Relaxed surfaces of NaRh9O18Cu6 (C2/m)

Miller indices refer to the conventional cell with roughly a = 5.3 Å, b = 9.2 Å, c = 16.8 Å, beta = 96.1°. A slab's termination, or an adsorbate's site, needn't be the most stable one. Unless it was free, the lattice is the bulk crystal's, which may come from another functional.

A (201) slab (30 Cu, 5 Na, 90 O and 45 Rh atoms, net moment 0.1 μB), relaxed in r2SCAN with the first 56 atoms held:
170
Lattice="9.2232 0 0 -4.6116 17.3332 0 0 0 27.2793" pbc="T T F"
O 1.537 2.575 11.459
O 4.612 2.578 11.459
O 7.686 2.575 11.459
O -1.525 8.47 11.741
O 1.525 8.47 11.741
O 4.612 8.465 11.72
Na 0 10.372 12.149
O -1.525 12.274 12.557
O 1.525 12.274 12.557
O 4.612 12.279 12.578
O 0 0.833 12.839
O 3.074 0.836 12.839
O 6.149 0.836 12.839
O 0 6.792 13.097
O 3.074 6.781 13.099
O 6.149 6.781 13.099
Rh -3.069 13.42 13.175
Rh 0 13.422 13.185
Rh 3.069 13.42 13.175
Cu -1.537 16.404 13.306
Cu 1.537 16.404 13.306
Cu 4.612 16.398 13.307
Rh 1.537 2.046 13.436
Rh 4.612 2.046 13.436
Rh 7.686 2.046 13.436
Cu 0 5.028 13.564
Cu 3.074 5.022 13.565
Cu 6.149 5.022 13.565
Rh -1.543 8.006 13.696
Rh 1.543 8.006 13.696
Rh 4.612 8.004 13.687
O -1.537 14.645 13.772
O 1.537 14.645 13.772
O 4.612 14.634 13.775
O 0 3.26 14.032
O 3.074 3.257 14.033
O 6.149 3.257 14.033
O 0 9.147 14.293
O 3.087 9.152 14.315
O 6.136 9.152 14.315
Na 4.612 11.054 14.722
O -3.087 12.956 15.13
O 3.087 12.956 15.13
O 0 12.961 15.152
O 1.537 1.518 15.412
O 4.612 1.515 15.413
O 7.686 1.518 15.412
O -1.537 7.463 15.673
O 1.537 7.463 15.673
O 4.612 7.474 15.67
Rh -1.543 14.102 15.749
Rh 1.543 14.102 15.749
Rh 4.612 14.104 15.758
Cu -3.074 17.086 15.88
Cu 0 17.08 15.881
Cu 3.074 17.086 15.88
O -1.538 11.072 7.458
O 1.538 11.072 7.458
O 4.612 10.961 7.567
O -1.537 16.825 7.769
O 1.537 16.825 7.769
O 4.612 16.825 7.769
O 0 5.44 8.035
O 3.062 5.422 8.029
O 6.161 5.422 8.029
Rh -3.073 12.018 8.067
Rh 0 11.989 8.076
Rh 3.073 12.018 8.067
Rh 1.537 0.642 8.29
Rh 4.612 0.641 8.289
Rh 7.686 0.642 8.29
Cu -1.529 15.117 8.336
Cu 1.529 15.117 8.336
Cu 4.612 15.118 8.342
Cu 0 3.731 8.606
Cu 3.061 3.717 8.592
Cu 6.162 3.717 8.592
Rh -1.545 6.589 8.582
Rh 1.545 6.589 8.582
Rh 4.612 6.552 8.589
O -1.526 13.315 8.601
O 1.526 13.315 8.601
O 4.612 13.313 8.608
O 0 1.919 8.879
O 3.073 1.912 8.88
O 6.15 1.912 8.88
O 0 7.705 9.171
O 3.095 7.782 9.153
O 6.128 7.782 9.153
Na 4.612 9.646 9.613
O -3.084 11.605 9.995
O 0 11.606 10.026
O 3.084 11.605 9.995
O 1.537 0.178 10.232
O 4.612 0.177 10.233
O 7.686 0.178 10.232
O -1.54 6.098 10.499
O 1.54 6.098 10.499
O 4.612 6.107 10.514
Rh -1.538 12.765 10.597
Rh 1.538 12.765 10.597
Rh 4.612 12.764 10.604
Cu -3.075 15.706 10.606
Cu 0 15.704 10.611
Cu 3.075 15.706 10.606
Rh 0 1.373 10.846
Rh 3.075 1.373 10.847
Rh 6.149 1.373 10.847
Cu 1.533 4.305 10.864
Cu 4.612 4.314 10.884
Cu 7.69 4.305 10.864
Rh 0 7.321 11.118
Rh 3.069 7.324 11.12
Rh 6.154 7.324 11.12
O -3.075 13.972 11.19
O 0 13.968 11.197
O 3.075 13.972 11.19
Rh 0 2.722 16.022
Rh 3.075 2.721 16.023
Rh 6.148 2.721 16.023
Cu 1.541 5.724 16.258
Cu 4.612 5.729 16.255
Cu 7.682 5.724 16.258
Rh 0 8.662 16.266
Rh 3.067 8.661 16.28
Rh 6.156 8.661 16.28
O -3.077 15.321 16.344
O 0 15.315 16.345
O 3.077 15.321 16.344
O 1.538 3.918 16.638
O 4.612 3.92 16.64
O 7.686 3.918 16.638
O -1.517 9.815 16.899
O 1.517 9.815 16.899
O 4.612 9.799 16.919
Na 0 11.771 17.258
O -1.524 13.664 17.727
O 1.524 13.664 17.727
O 4.612 13.703 17.733
O 0 2.186 17.984
O 3.073 2.188 17.986
O 6.15 2.188 17.986
O 0 8.097 18.245
Cu 0 0.393 18.295
Cu 3.079 0.397 18.293
Cu 6.144 0.397 18.293
O 3.041 8.052 18.255
O 6.182 8.052 18.255
Rh -3.061 14.906 18.281
Rh 0 14.891 18.281
Rh 3.061 14.906 18.281
Cu 0 6.296 18.526
Cu 3.054 6.265 18.538
Cu 6.17 6.265 18.538
Rh 1.535 3.445 18.585
Rh 4.612 3.442 18.587
Rh 7.688 3.445 18.585
Rh 4.612 9.266 18.827
Rh -1.543 9.359 18.822
Rh 1.543 9.359 18.822
O -1.532 16.03 18.847
O 1.532 16.03 18.847
O 4.612 16.024 18.85
Na 4.612 11.984 19.022
O 0 4.594 19.112
O 3.073 4.573 19.13
O 6.15 4.573 19.13
O 3.098 10.33 19.432
O 6.125 10.33 19.432
O 0 10.36 19.382

A (130) slab (24 Cu, 4 Na, 72 O and 36 Rh atoms, net moment 0.7 μB), relaxed in r2SCAN with the first 69 atoms held:
136
Lattice="9.2227 0 0 1.5404 16.7782 0 0 0 28.832" pbc="T T F"
Na 7.688 8.036 11.757
O 1.54 11.746 11.954
O 4.615 11.746 11.954
O 7.689 11.735 11.953
Cu 1.541 13.563 12.05
Cu 4.615 13.563 12.05
Cu 7.689 13.557 12.05
O 1.541 15.386 12.147
O 4.615 15.386 12.146
O 7.689 15.383 12.146
Rh 3.075 5.31 12.495
Rh 6.144 5.31 12.505
Rh 9.229 5.31 12.505
O 3.078 9.72 12.749
O 6.164 9.721 12.727
O 9.213 9.721 12.727
Rh 3.078 16.355 13.087
Rh 6.152 16.355 13.087
Rh 9.226 16.355 13.086
O 1.551 6.211 13.446
O 4.6 6.211 13.446
O 7.687 6.212 13.424
Rh 1.535 10.622 13.668
Rh 4.62 10.622 13.668
Rh 7.689 10.621 13.678
O 3.075 0.548 14.027
O 6.149 0.545 14.027
O 9.223 0.545 14.027
Cu 3.075 2.375 14.124
Cu 6.149 2.368 14.124
Cu 9.223 2.368 14.123
O 3.075 4.197 14.22
O 6.15 4.186 14.22
O 9.224 4.186 14.22
Na 3.076 7.895 14.416
O 3.078 11.594 14.612
O 6.152 11.605 14.612
O 9.226 11.605 14.612
Cu 3.078 13.415 14.708
Cu 6.152 13.422 14.709
Cu 9.226 13.422 14.708
O 3.078 15.242 14.805
O 6.153 15.245 14.805
O 9.227 15.245 14.805
Rh 1.533 5.168 15.164
Rh 4.618 5.168 15.164
Rh 7.687 5.169 15.154
O 1.553 9.58 15.386
O 4.602 9.58 15.386
O 7.689 9.579 15.408
Rh 1.541 16.214 15.745
Rh 4.615 16.214 15.745
Rh 7.69 16.214 15.746
O 3.075 6.071 16.083
O 6.162 6.069 16.104
O 9.211 6.07 16.105
Rh 3.078 10.48 16.337
Rh 6.146 10.481 16.327
Rh 9.232 10.481 16.327
O 1.538 0.404 16.686
O 4.612 0.404 16.685
O 7.686 0.407 16.686
Cu 1.538 2.227 16.782
Cu 4.612 2.227 16.782
Cu 7.687 2.234 16.782
O 1.538 4.045 16.878
O 4.613 4.045 16.878
O 7.687 4.056 16.879
Na 7.688 7.754 17.075
O 6.151 10.169 7.489
O 9.227 10.169 7.489
O 3.077 9.912 7.603
Rh 7.689 10.847 8.372
Rh 1.54 10.868 8.356
Rh 4.615 10.868 8.356
Na 3.076 8.322 9.184
O 3.078 11.924 9.281
O 6.164 11.931 9.295
O 9.214 11.931 9.295
Cu 3.077 13.721 9.589
Cu 6.166 13.726 9.59
Cu 9.213 13.727 9.59
O 3.077 15.52 9.601
O 6.154 15.525 9.601
O 9.225 15.526 9.601
O 7.689 9.845 10.102
O 1.541 9.864 10.066
O 4.613 9.864 10.066
Rh 1.541 16.457 10.449
Rh 4.615 16.455 10.448
Rh 7.69 16.459 10.45
Rh 3.077 10.796 11.014
Rh 6.152 10.791 11.009
Rh 9.226 10.791 11.009
O 1.538 0.726 11.397
O 4.61 0.727 11.397
O 7.687 0.731 11.398
Cu 1.538 2.556 11.647
Cu 4.611 2.557 11.647
O 1.534 4.373 11.613
O 4.617 4.373 11.613
O 7.687 4.384 11.617
Cu 7.687 2.564 11.65
O 1.533 11.429 17.199
O 4.622 11.429 17.199
O 7.689 11.41 17.208
Cu 1.54 13.241 17.171
Cu 4.615 13.241 17.171
Cu 7.689 13.229 17.177
O 1.541 15.068 17.437
O 4.615 15.068 17.437
O 7.69 15.062 17.436
Rh 3.075 5.015 17.819
Rh 6.143 4.998 17.822
Rh 9.231 4.998 17.821
Rh 3.078 16.118 18.384
Rh 6.153 16.116 18.383
Rh 9.226 16.116 18.383
O 1.537 5.918 18.732
O 4.614 5.918 18.733
O 7.687 5.941 18.719
O 3.076 0.277 19.227
O 6.15 0.275 19.228
O 9.222 0.276 19.228
Cu 3.076 2.076 19.235
Cu 6.153 2.074 19.246
Cu 9.219 2.075 19.245
O 3.075 3.874 19.542
O 6.153 3.871 19.555
O 9.22 3.872 19.555
Rh 1.54 4.954 20.454
Rh 4.611 4.954 20.454
Rh 7.687 4.971 20.455
O 3.075 5.666 21.315
O 6.146 5.669 21.317
O 9.227 5.669 21.317
